Relaxed point defects in ZnSb2O6 (P42/mnm)

Each is one defect in a periodic cell, named by the atoms that it adds and removes. Nearby atoms may have rearranged, and its site needn't be the most stable one. Unless it was free, the lattice is the bulk crystal's, which may come from another functional.

Sb in place of one Zn atom (O60Sb21Zn9, charge +1), loosely relaxed in r2SCAN:
90
Lattice="-4.6817 0 -9.2949 -4.6817 -9.3635 0 -9.3635 4.6817 0" pbc="T T T"
O -6.106 -1.446 -9.292
Zn -9.332 -0.052 -9.278
O -10.28 -8.448 -7.717
Sb -11.751 -6.987 -7.74
O -13.15 -5.611 -7.725
O -8.438 -5.611 -7.696
O -15.001 -3.724 -7.719
O -10.289 -3.746 -7.692
Sb -7.037 -2.391 -7.695
Sb -16.369 -2.293 -7.708
Sb -11.696 -2.336 -7.745
O -8.402 -0.957 -7.681
O -13.108 -0.933 -7.693
O -14.967 0.93 -7.691
O -10.243 0.925 -7.692
Sb -11.649 2.294 -7.744
O -13.121 3.759 -7.724
O -7.965 -7.96 -6.27
O -10.765 -6.118 -6.271
Sb -14.062 -4.658 -6.252
O -12.639 -3.275 -6.28
O -10.763 -1.401 -6.267
O -6.069 -1.412 -6.256
O -12.635 1.43 -6.27
O -7.91 1.373 -6.268
O -10.799 3.308 -6.281
Sb -9.382 -4.689 -6.206
O -7.958 -3.301 -6.223
O -15.45 -1.389 -6.233
Sb -14.026 0.005 -6.204
Sb -9.336 -0.022 -6.199
Sb -4.676 -0.004 -6.118
Zn -11.702 -7.023 -4.65
O -13.163 -5.571 -4.708
O -14.951 -3.782 -4.687
O -10.274 -3.795 -4.659
O -5.563 -3.792 -4.651
Zn -11.712 -2.335 -4.676
O -13.157 -0.891 -4.652
O -10.211 0.897 -4.658
Zn -11.668 2.325 -4.664
Zn -7.048 -7.01 -4.64
O -8.508 -5.582 -4.644
Zn -7.01 -2.349 -4.625
O -8.447 -0.888 -4.643
O -3.767 -0.904 -4.616
O -5.559 0.888 -4.594
Sb -14.043 -4.68 -3.182
Sb -9.384 -4.663 -3.104
Sb -4.693 -4.689 -3.099
O -3.269 -3.295 -3.071
O -10.763 -1.383 -3.079
Sb -9.339 0.005 -3.095
Sb -4.657 -0.027 -3.052
O -7.921 -7.991 -3.023
O -10.81 -6.058 -3.033
O -6.084 -6.114 -3.032
O -12.652 -3.272 -3.045
O -7.956 -3.285 -3.035
O -6.08 -1.408 -3.022
O -7.956 1.434 -3.03
O -10.754 3.275 -3.033
O -5.599 -8.443 -1.578
Sb -7.071 -6.979 -1.559
O -8.476 -5.609 -1.611
O -3.753 -5.615 -1.612
O -5.611 -3.752 -1.61
O -10.317 -3.727 -1.622
Sb -2.351 -2.392 -1.595
Sb -11.682 -2.294 -1.607
Sb -7.022 -2.348 -1.558
O -3.718 -0.959 -1.585
O -8.43 -0.939 -1.611
O -10.283 0.926 -1.606
O -5.569 0.926 -1.578
Sb -6.969 2.302 -1.561
O -8.44 3.763 -1.584
O -6.132 -6.15 -0.001
O -10.832 -6.115 -0.005
Zn -4.692 -4.668 -0.007
Zn -9.386 -4.633 -0.025
O -12.614 -3.239 -0.011
O -7.906 -3.227 -0.003
O -3.194 -3.229 0.001
O -10.845 -1.455 -0.008
O -6.131 -1.457 -0.005
Zn -9.347 -0.017 -0.002
O -3.205 1.43 -0.002
O -7.906 1.464 -0.007
Sb -9.36 4.68 -0.004

Sb in place of one Zn atom (O60Sb21Zn9, charge +2, atomic moments summing to 0.9 μB), loosely relaxed in r2SCAN:
90
Lattice="-4.6817 0 -9.2949 -4.6817 -9.3635 0 -9.3635 4.6817 0" pbc="T T T"
O -6.085 -1.433 -9.293
Zn -9.333 -0.061 -9.281
O -10.274 -8.459 -7.743
Sb -11.757 -6.981 -7.744
O -13.155 -5.606 -7.717
O -8.434 -5.609 -7.698
O -10.293 -3.754 -7.691
O -15.012 -3.727 -7.713
Sb -7.03 -2.386 -7.693
Sb -16.376 -2.297 -7.705
Sb -11.698 -2.338 -7.745
O -8.389 -0.954 -7.683
O -13.111 -0.929 -7.691
O -14.973 0.926 -7.695
O -10.237 0.924 -7.69
Sb -11.642 2.291 -7.748
O -13.125 3.773 -7.748
O -7.976 -7.958 -6.27
O -10.757 -6.131 -6.278
O -12.647 -3.271 -6.278
O -10.758 -1.403 -6.27
O -6.058 -1.411 -6.259
O -12.643 1.442 -6.283
O -7.899 1.372 -6.273
O -10.809 3.31 -6.285
Sb -14.068 -4.654 -6.246
Sb -9.381 -4.69 -6.207
O -7.958 -3.295 -6.226
O -15.453 -1.394 -6.233
Sb -14.029 0.005 -6.206
Sb -9.329 -0.025 -6.201
Sb -4.675 -0.003 -6.128
Zn -11.702 -7.023 -4.65
O -13.168 -5.569 -4.699
O -14.955 -3.786 -4.674
O -10.279 -3.8 -4.662
O -5.564 -3.798 -4.651
Zn -11.707 -2.329 -4.678
O -13.156 -0.886 -4.652
O -10.208 0.895 -4.661
Zn -11.671 2.316 -4.67
Zn -7.046 -7.001 -4.634
O -8.511 -5.581 -4.642
Zn -7.014 -2.354 -4.623
O -8.442 -0.883 -4.64
O -3.763 -0.9 -4.628
O -5.554 0.886 -4.603
Sb -14.045 -4.681 -3.171
Sb -9.39 -4.66 -3.103
Sb -4.69 -4.689 -3.097
O -3.265 -3.291 -3.07
O -10.763 -1.389 -3.075
Sb -9.34 0.006 -3.094
Sb -4.652 -0.03 -3.058
O -7.911 -7.994 -3.018
O -10.821 -6.056 -3.029
O -6.076 -6.126 -3.021
O -12.662 -3.274 -3.043
O -7.962 -3.282 -3.032
O -6.072 -1.413 -3.025
O -7.964 1.448 -3.023
O -10.743 3.272 -3.033
O -5.596 -8.456 -1.554
Sb -7.078 -6.975 -1.555
O -8.482 -5.608 -1.613
O -3.747 -5.612 -1.608
O -5.608 -3.755 -1.611
O -10.33 -3.731 -1.62
Sb -2.344 -2.388 -1.597
Sb -11.69 -2.3 -1.609
Sb -7.021 -2.346 -1.559
O -3.706 -0.957 -1.591
O -8.426 -0.931 -1.611
O -10.286 0.925 -1.603
O -5.564 0.922 -1.587
Sb -6.963 2.297 -1.558
O -8.445 3.774 -1.558
O -6.136 -6.15 -0.002
O -10.829 -6.117 -0.006
Sb -14.042 -4.683 -0.005
Zn -4.689 -4.662 -0.006
Zn -9.385 -4.624 -0.023
O -12.636 -3.251 -0.009
O -7.907 -3.223 -0.004
O -3.181 -3.21 0
O -10.857 -1.475 -0.008
O -6.13 -1.461 -0.005
Zn -9.349 -0.024 -0.002
O -3.209 1.433 -0.002
O -7.902 1.465 -0.006
